Relaxed structures: amorphous Si64Mg36 oxynitride with 43% N

A learned potential made each cell by melting and quenching, and DFT then relaxed it at 0 K.

A cell of the glass, with its volume free (Mg15N24O33Si27), relaxed in r2SCAN+rVV10:
99
Lattice="10.5047 0 0 0 10.5047 0 0 0 10.5047" pbc="T T T"
Mg 4.994 1.076 0.092
Si 1.989 1.562 0.073
N 4.965 9.616 0.306
Si 1.418 6.783 0.374
N 1.816 3.287 0.463
O 4.768 2.998 0.701
O 5.537 5.443 0.783
N 7.791 7.275 0.772
O 8.729 2.464 1.115
O 9.516 9.612 1.195
N 3.022 1.293 1.411
Si 3.251 3.026 1.512
Mg 9.387 5.97 1.643
Si 6.542 6.388 1.657
Si 8.336 8.555 1.776
Si 5.311 9.063 1.822
O 7.615 4.808 1.876
O 5.179 7.437 1.938
Mg 10.368 0.81 2.017
N 1.651 6.687 2.018
Si 8.538 3.579 2.388
N 6.976 9.474 2.39
Mg 1.312 4.722 2.53
O 1.322 10.024 2.5
O 9.948 4.339 2.627
Si 2.765 0.215 2.712
N 3.127 3.946 2.828
N 9.214 7.697 3.018
Mg 0.701 8.221 2.978
N 4.156 9.609 3.004
Mg 3.31 7.112 3.216
O 6.82 6.529 3.369
O 0.209 1.894 3.692
N 8.024 2.757 3.844
Si 7.241 10.037 3.977
N 3.073 1.105 4.108
Si 8.062 7.277 4.176
Si 4.383 0.145 4.41
N 8.788 0.192 4.404
Si 3.738 4.079 4.378
N 6.051 0.658 4.542
Si 9.34 1.808 4.526
O 1.723 7.751 4.533
N 4.068 5.776 4.597
N 5.288 3.416 4.729
Mg 6.346 5.182 4.719
Si 6.565 2.355 4.816
N 7.51 8.642 5.067
Mg 1.704 1.906 5.243
O 8.306 6.032 5.225
O 2.521 3.69 5.46
Si 8.822 9.591 5.779
Si 0.921 7.707 5.929
O 10.232 8.856 5.926
O 4.136 9.992 5.867
O 9.797 2.186 6.098
Si 4.367 6.164 6.166
N 0.265 6.237 6.437
O 4.615 7.75 6.411
N 7.087 2.414 6.458
O 5.822 5.542 6.638
Si 9.144 5.897 6.68
Mg 1.595 4.761 6.825
Mg 6.195 0.422 6.898
Si 3.522 8.886 6.893
O 2.044 8.286 6.97
O 8.21 10.366 7.017
O 1.937 1.164 7.146
Mg 5.404 3.496 7.117
O 8.886 4.369 7.133
Si 8.567 2.774 7.165
O 3.311 5.679 7.346
O 4.676 1.666 7.43
Mg 6.421 7.38 7.6
O 8.311 6.831 7.735
Si 3.34 0.899 7.94
Mg 0.408 1.817 8.284
O 6.28 9.325 8.349
N 3.695 9.752 8.329
O 1.061 3.754 8.443
N 8.942 2.133 8.7
Mg 7.955 10.24 8.933
O 4.742 4.488 9.005
Si 3.861 5.964 8.952
N 4.86 7.262 9.048
Si 4.917 8.931 9.294
O 9.471 9.052 9.258
O 3.164 1.562 9.428
Mg 9.067 7.065 9.5
Si 1.241 4.557 9.847
O 7.021 3.65 9.89
N 2.47 5.816 9.871
O 6.977 1.062 10.14
Si 7.995 2.329 10.08
N 0.626 0.661 10.265
Si 0.067 9.558 10.316
Si 5.58 4.162 10.374
N 0.033 5.741 10.395
O 1.162 8.367 10.438

A cell of the glass, with its volume free (Mg16N26O33Si28), relaxed in r2SCAN+rVV10:
103
Lattice="10.5984 0 0 0 10.5984 0 0 0 10.5984" pbc="T T T"
O 10.172 2.134 0.067
N 0.774 4.706 0.245
Si 0.054 8.155 0.343
O 2.293 2.213 0.432
O 9.694 6.761 0.784
Mg 10.354 0.317 0.898
Mg 8.524 2.627 0.906
Si 6.416 8.688 1.212
Si 4.371 0.254 1.427
Si 10.412 5.361 1.487
Si 4.729 6.083 1.502
N 3.292 9.579 1.547
N 5.982 10.339 1.496
N 5.617 4.555 1.605
O 8.563 0.85 1.668
N 0.509 8.841 1.796
O 9.095 4.368 1.872
Mg 7.566 5.638 1.87
O 3.185 5.719 2.044
Si 2.356 1.982 2.08
N 5.807 7.293 2.178
Si 7.415 0.022 2.39
N 3.989 1.585 2.373
N 7.772 8.927 2.432
Si 1.876 9.61 2.462
N 1.199 0.723 2.562
N 0.558 5.666 2.987
Mg 4.933 3.14 3.116
N 1.988 3.331 3.129
Si 2.143 5.146 3.224
Mg 9.875 8.311 3.344
Si 6.907 7.792 3.477
N 8.146 6.647 3.652
O 7.099 0.73 3.824
Mg 10.131 3.9 3.876
O 2.293 8.947 3.893
Si 0.292 0.793 4.136
N 9.622 1.963 4.302
Mg 3.838 7.827 4.352
O 10.378 9.892 4.468
O 5.972 8.412 4.632
N 2.875 5.728 4.689
Si 8.072 1.622 4.814
Si 2.195 2.691 4.778
O 3.82 3.185 4.953
O 7.093 2.947 5.067
Si 8.724 6.298 5.186
N 1.604 1.167 5.264
O 9.499 4.93 5.413
O 1.215 3.681 5.633
O 9.983 7.382 5.608
Si 3.856 4.741 5.665
N 5.537 5.05 5.725
Mg 1.843 9.613 5.674
Mg 0.894 5.606 5.865
O 3.409 8.256 6.139
Mg 6.76 9.571 6.133
O 7.89 0.727 6.179
O 7.562 6.817 6.208
Si 6.382 3.644 6.362
Mg 0.597 2.256 6.948
Si 6.389 5.994 6.964
Si 9.754 8.148 7.084
O 8.557 9.224 7.075
O 5.412 2.654 7.237
O 3.442 4.406 7.231
Si 4.42 8.436 7.397
N 0.71 8.883 7.506
N 5.326 9.779 7.468
N 7.167 4.581 7.574
Si 8.541 0.828 7.714
O 1.297 6.239 7.652
O 8.559 2.469 7.764
O 10.194 0.633 7.853
N 5.413 6.974 7.924
Si 4.174 3.265 8.143
O 9.281 7.179 8.293
Si 1.675 7.657 8.31
O 3.257 1.99 8.448
O 3.205 8.223 8.542
O 0.973 3.164 8.561
Si 7.996 3.648 8.752
Si 0.368 10.075 8.812
O 7.686 0.247 8.916
Mg 8.156 8.846 9.087
Mg 10.432 5.941 9.187
Mg 5.805 10.567 9.192
O 9.377 4.31 9.335
O 4.588 3.962 9.574
Si 5.653 6.976 9.636
N 1.759 10.547 9.573
Si 2.785 1.213 9.799
Si 0.189 3.405 9.902
N 1.295 7.432 9.983
N 9.91 9.399 9.998
N 7.129 3.094 10.115
O 6.635 5.7 10.1
N 6.46 8.404 10.16
O 4.283 0.64 10.339
Mg 2.946 8.7 10.425
Si 5.949 4.195 10.509
Mg 2.477 5.725 10.55
N 4.26 6.712 10.593

A cell of the glass, with its volume free (Mg15N24O33Si27), relaxed in r2SCAN+rVV10:
99
Lattice="10.4348 0 0 0 10.4348 0 0 0 10.4348" pbc="T T T"
Si 5.764 3.274 0.022
N 1.632 2.618 0.107
O 3.376 7.009 0.052
Si 0.571 1.34 0.261
Si 6.493 7.952 0.447
Mg 1.16 8.968 0.4
O 9.561 2.213 0.639
N 4.258 3.958 0.55
Si 7.805 5.303 0.586
O 1.343 5.422 0.597
Si 0.145 6.517 0.659
Mg 6.035 0.239 0.804
O 7.627 9.213 0.866
Si 3.073 2.77 0.956
O 9.413 5.333 1.003
O 3.741 1.216 1.104
N 6.374 2.228 1.223
O 1.245 0.361 1.539
Mg 0.505 3.89 1.49
Si 3.77 7.497 1.545
O 3.096 9.052 1.452
N 5.491 7.392 1.763
O 0.349 7.666 1.811
Si 2.839 0.137 1.925
N 6.857 4.857 2.039
O 2.595 3.301 2.485
Si 6.481 3.225 2.557
Mg 3.98 4.786 2.634
O 5.879 10.081 2.7
Mg 7.622 9.21 2.765
Si 6.318 6.314 2.869
N 3.007 6.741 2.872
O 7.727 7.18 3.157
O 10.178 3.726 3.354
N 3.307 0.288 3.562
O 5.148 3.143 3.552
Mg 1.142 7.56 3.578
O 7.613 2.765 3.737
O 9.6 1.08 3.764
Mg 3.367 2.375 4.001
Si 9.231 2.627 4.007
Si 4.889 9.983 3.953
N 5.32 5.914 4.135
Si 3.94 6.895 4.328
O 4.494 8.48 4.416
O 10.046 6.602 4.506
Si 8.647 7.429 4.52
N 0.914 9.469 4.518
N 8.592 9.151 4.55
Si 9.876 10.212 4.769
Si 2.183 0.004 4.874
O 1.751 1.632 5.084
Mg 0.151 4.756 5.082
N 5.525 0.469 5.225
Mg 6.183 2.534 5.221
O 9.363 3.042 5.648
N 3.086 6.331 5.643
O 7.648 6.976 5.695
Mg 7.385 10.052 6.122
O 3.093 10.078 6.194
O 9.476 0.521 6.269
N 1.556 3.996 6.371
Si 4.426 0.533 6.542
O 5.682 3.99 6.484
Si 1.986 2.373 6.587
Mg 5.22 6.087 6.579
N 3.736 2.166 6.701
N 7.318 1.868 6.902
Si 8.987 1.977 6.882
Si 2.48 5.386 6.876
Si 7.906 7.114 7.323
O 9.489 6.681 7.411
Si 4.522 3.476 7.548
O 4.922 7.912 7.53
O 0.506 8.928 7.533
O 1.297 1.239 7.573
O 6.886 5.969 7.759
N 7.592 8.733 7.836
N 5.428 0.119 7.858
Mg 7.14 4.135 7.896
O 1.625 6.423 7.909
N 3.666 4.828 7.991
Si 0.335 7.39 8.147
Si 6.424 1.413 8.269
Si 5.936 8.924 8.305
O 9.329 2.633 8.368
Si 1.087 10.235 8.396
N 5.469 2.733 8.819
Mg 3.643 8.217 9.021
O 2.375 9.638 9.18
O 7.509 1.136 9.501
N 10.422 0.122 9.672
Mg 8.841 9.049 9.689
Si 8.5 2.461 9.848
N 10.422 7.575 9.771
Mg 2.911 5.223 9.868
N 5.501 8.962 9.937
N 7.518 3.903 9.971
N 7.448 6.74 10.333

A cell of the glass, with its volume free (Mg15N24O31Si26), relaxed in r2SCAN+rVV10:
96
Lattice="10.3843 0 0 0 10.3843 0 0 0 10.3843" pbc="T T T"
O 8.125 8.887 0.003
Si 0.541 0.727 0.175
N 9.712 2.019 0.248
N 2.187 1.242 0.317
Si 1.795 4.623 0.316
O 6.255 7.154 0.452
N 8.95 6.598 0.871
Si 4.952 6.255 1.031
Si 7.694 7.725 1.033
Mg 2.589 9.646 1.134
Si 4.474 3.462 1.179
N 0.334 4.373 1.181
N 6.693 2.18 1.271
N 0.513 9.801 1.294
Si 7.199 3.85 1.41
N 2.986 4.153 1.43
N 5.691 4.672 1.44
Si 9.956 2.927 1.731
Si 9.627 5.47 1.924
O 4.399 2.112 2.276
Mg 2.337 2.223 2.322
N 4.169 6.801 2.378
O 8.675 0.138 2.54
N 8.605 3.995 2.455
O 7.37 8.21 2.553
Si 10.306 0.147 2.712
Si 5.936 1.648 2.731
N 0.307 1.843 2.792
O 3.466 9.539 2.842
O 6.261 0.153 3.247
O 10.253 6.139 3.249
Mg 3.349 5.007 3.267
Si 7.638 9.599 3.342
Si 3.646 8.001 3.381
O 1.957 7.737 3.608
O 6.331 2.769 3.862
O 2.43 3.216 3.926
N 0.456 9.954 4.214
Si 0.973 6.644 4.337
Mg 8.503 3.359 4.532
O 4.718 4.806 4.628
Mg 2.457 9.647 4.737
N 2.063 5.547 4.933
N 8.325 9.279 4.89
Mg 0.639 1.477 5.096
Si 5.647 3.617 5.134
Si 1.663 3.95 5.099
N 4.067 8.157 5.084
O 0.095 3.499 5.301
Si 10.007 8.936 5.285
O 2.637 1.008 5.434
O 8 1.58 5.565
N 0.061 7.25 5.625
Mg 3.768 6.172 5.846
N 7.055 4.265 5.924
O 6.41 7.146 5.928
Si 7.686 0.021 6.03
O 6.091 9.962 6
O 4.84 2.528 6.075
Si 5.399 8.467 6.112
Si 3.345 1.956 6.514
O 2.379 3.373 6.52
Si 6.556 5.701 6.726
N 0.527 9.271 6.804
O 0.156 1.513 7.106
Mg 7.784 2.737 7.136
O 4.974 5.476 7.269
Si 0.634 7.607 7.271
N 8.425 10.149 7.505
Si 10.07 0.077 7.661
Mg 0.724 3.261 7.716
O 4.994 8.465 7.726
O 2.174 7.051 7.819
N 3.289 1.325 8.066
O 7.295 6.051 8.133
O 9.287 3.707 8.338
O 10.074 7.214 8.531
Mg 4.054 4.487 8.672
Mg 4.04 9.896 8.712
Mg 5.727 7.024 8.844
N 7.298 1.985 8.984
N 2.093 3.717 9.246
Mg 8.878 5.735 9.197
O 0.129 10.234 9.225
Mg 7.402 10.159 9.167
Si 2.929 2.183 9.475
Si 2.731 7.074 9.453
Si 8.631 2.842 9.583
N 4.152 6.193 9.841
O 2.861 8.651 9.839
O 5.557 0.203 9.869
Si 5.994 1.763 10.05
N 4.579 2.79 9.973
O 1.601 6.262 10.346
Mg 10.069 8.351 10.274
O 7.954 4.156 10.354

A cell of the glass, with its volume free (Mg15N24O33Si27), relaxed in r2SCAN+rVV10:
99
Lattice="10.5433 0 0 0 10.5433 0 0 0 10.5433" pbc="T T T"
Si 5.809 3.623 0.1
O 4.954 2.232 0.208
Si 8.438 2.653 0.213
Mg 5.711 0.36 0.287
N 4.916 7.581 0.428
Mg 1.277 7.194 0.505
N 9.533 3.914 0.624
N 9.86 10.084 0.583
Si 3.574 8.601 0.91
O 0.751 1.77 1.167
N 2.017 4.166 1.165
N 7.245 9.532 1.185
Si 0.407 3.416 1.34
N 7.713 1.741 1.432
O 6.409 4.221 1.523
N 4.189 10.076 1.671
Mg 6.386 7.912 1.852
N 2.772 7.56 2.075
Si 7.708 0.25 2.216
Mg 2.437 0.752 2.229
O 10.175 7.812 2.169
Si 10.24 9.585 2.192
O 7.892 6.548 2.404
Si 7.049 5.148 2.716
N 1.222 9.799 2.854
Mg 6.624 2.523 2.994
N 0.465 3.583 3.037
Si 2.172 3.978 2.966
O 6.346 0.524 3.17
O 2.912 2.465 3.195
Si 1.859 8.303 3.25
Si 4.977 10.08 3.226
N 9.026 10.321 3.211
O 8.048 3.984 3.278
Si 9.294 6.961 3.337
Mg 4.213 6.734 3.434
O 5.808 5.561 3.606
N 5.514 8.537 3.751
Si 9.628 4.076 3.892
N 2.96 5.071 3.924
O 4.011 0.458 4.219
N 9.808 5.686 4.217
O 5.29 2.863 4.327
O 9.142 8.069 4.489
Si 3.885 2.085 4.552
N 1.868 7.566 4.718
Si 8.955 9.641 4.785
O 9.321 3.13 5.149
Mg 5.178 4.602 5.287
Si 2.412 5.978 5.252
Si 6.279 8.479 5.37
O 7.488 9.705 5.486
O 10.333 10.014 5.646
O 6.895 7.036 5.743
O 4.067 6.383 5.806
O 3.263 2.513 5.941
Mg 10.125 5.786 6.219
Mg 1.188 8.477 6.348
N 1.56 5.304 6.502
N 5.149 8.89 6.587
Si 9.524 2.848 6.732
N 0.393 1.962 6.912
Si 0.255 0.345 7.014
Mg 1.883 3.359 7.003
O 6.318 4.276 6.991
Si 4.207 7.584 7.013
N 8.078 2.063 7.307
Mg 6.745 6.129 7.407
O 10.307 7.483 7.374
O 9.666 4.286 7.459
O 2.709 7.821 7.527
O 1.585 10.025 7.517
Mg 5.599 10.456 7.79
O 5.488 1.929 7.917
Si 6.721 2.97 7.881
O 9.588 10.361 7.975
Mg 1.565 6.387 8.209
O 4.951 6.706 8.294
Si 8.49 0.907 8.5
O 8.26 6.175 8.514
Si 9.458 7.22 8.749
O 3.904 0.036 8.897
Mg 3.881 1.994 8.997
O 2.535 3.446 9.026
Si 2.396 9.959 9.054
N 7.268 0.023 9.271
Mg 9.244 4.69 9.321
O 1.507 0.696 9.629
N 7.195 3.408 9.617
O 0.063 6.405 9.634
N 9.433 1.748 9.677
O 8.733 8.296 9.653
O 2.722 6.065 9.819
Si 4.449 6.43 9.864
N 4.631 4.753 10.22
N 2.354 8.782 10.244
Si 2.92 4.419 10.265
Si 8.25 9.626 10.385
Si 0.128 0.888 10.455

A cell of the glass, with its volume free (Mg16N26O33Si28), relaxed in r2SCAN+rVV10:
103
Lattice="10.6077 0 0 0 10.6077 0 0 0 10.6077" pbc="T T T"
O 9.119 3.435 0.035
O 5.473 2.713 0.058
N 8.158 0.17 0.237
N 5.691 6.745 0.231
O 1.279 0.283 0.287
Mg 7.651 6.111 0.385
Si 9.061 9.364 0.413
Si 4.194 6.085 0.712
N 5.411 9.575 0.823
Mg 3.092 9.27 0.992
O 6.934 4.364 1.326
Mg 0.372 5.853 1.336
O 3.002 1.896 1.368
Si 5.527 7.999 1.449
Si 5.584 3.486 1.496
Si 8.585 3.935 1.544
N 4.151 4.485 1.501
Mg 6.498 0.517 1.608
O 9.111 5.483 1.576
Si 1.721 0.943 1.733
N 3.739 7.362 1.828
O 1.339 4.293 1.915
N 9.353 9.103 2.049
O 0.432 1.516 2.495
Mg 9.174 0.95 2.583
O 5.661 2.28 2.557
Si 2.789 4.237 2.616
N 2.456 10.306 2.607
N 0.921 7.267 2.67
N 8.734 2.954 2.849
N 6.536 7.897 2.796
Si 7.892 8.877 3.068
Mg 3.889 1.413 3.18
Si 2.539 7.143 3.205
Si 10.333 8.274 3.244
Mg 0.137 3.271 3.326
N 7.503 10.508 3.333
O 2.809 3.025 3.672
O 2.801 5.553 3.662
O 8.874 7.892 4.074
Si 1.982 9.699 4.117
O 0.361 9.408 4.238
Mg 5.048 8.458 4.255
N 4.825 -0.001 4.371
Mg 7.353 3.234 4.48
N 2.874 8.244 4.46
Si 6.514 0.107 4.751
O 0.434 4.179 5.13
O 4.987 6.704 5.076
Mg 7.349 6.909 5.173
N 2.303 0.286 5.336
Mg 2.352 4.114 5.255
O 6.92 1.516 5.398
O 6.73 4.963 5.377
N 6.613 9.315 5.711
Si 3.937 0.052 5.8
O 8.755 3.161 5.778
N 4.23 3.99 5.916
Si 5.25 5.329 5.973
Si 9.844 4.195 6.232
O 10.392 0.824 6.338
O 9.293 5.736 6.319
Mg 3.61 7.39 6.36
Mg 8.493 1.431 6.541
Si 1.366 0.991 6.559
O 4.391 1.254 6.771
N 2.069 2.602 6.892
O 3.757 9.359 6.894
Si 3.877 2.784 6.972
N 7.427 7.413 7.223
Si 7.078 9.078 7.315
O 4.828 6.058 7.421
Si 8.662 6.433 7.66
Mg 10.123 9.845 7.698
N 10.145 3.707 7.913
N 8.151 10.32 7.895
O 1.874 5.027 8.04
O 9.893 7.576 8.028
O 2.293 7.65 8.032
N 1.534 10.58 8.074
Si 1.216 3.496 8.18
Si 2.735 9.32 8.23
O 4.613 3.016 8.472
O 5.973 8.859 8.643
Mg 6.039 6.801 8.686
N 7.602 2.37 8.796
N 8.156 5.379 8.936
O 9.991 1.081 9.106
Si 8.782 3.781 9.06
Si 1.994 6.314 9.054
Si 8.357 0.77 9.244
Si 5.908 2.231 9.155
O 5.616 0.657 9.262
Si 0.989 1.027 9.481
N 1.604 2.59 9.53
Si 10.124 7.613 9.637
N 3.509 9.425 9.658
Si 5.139 9.767 9.747
O 10.346 9.227 9.93
O 3.242 5.848 10.015
N 0.705 6.58 10.09
Mg 3.324 3.023 10.434
O 8.638 7.771 10.461
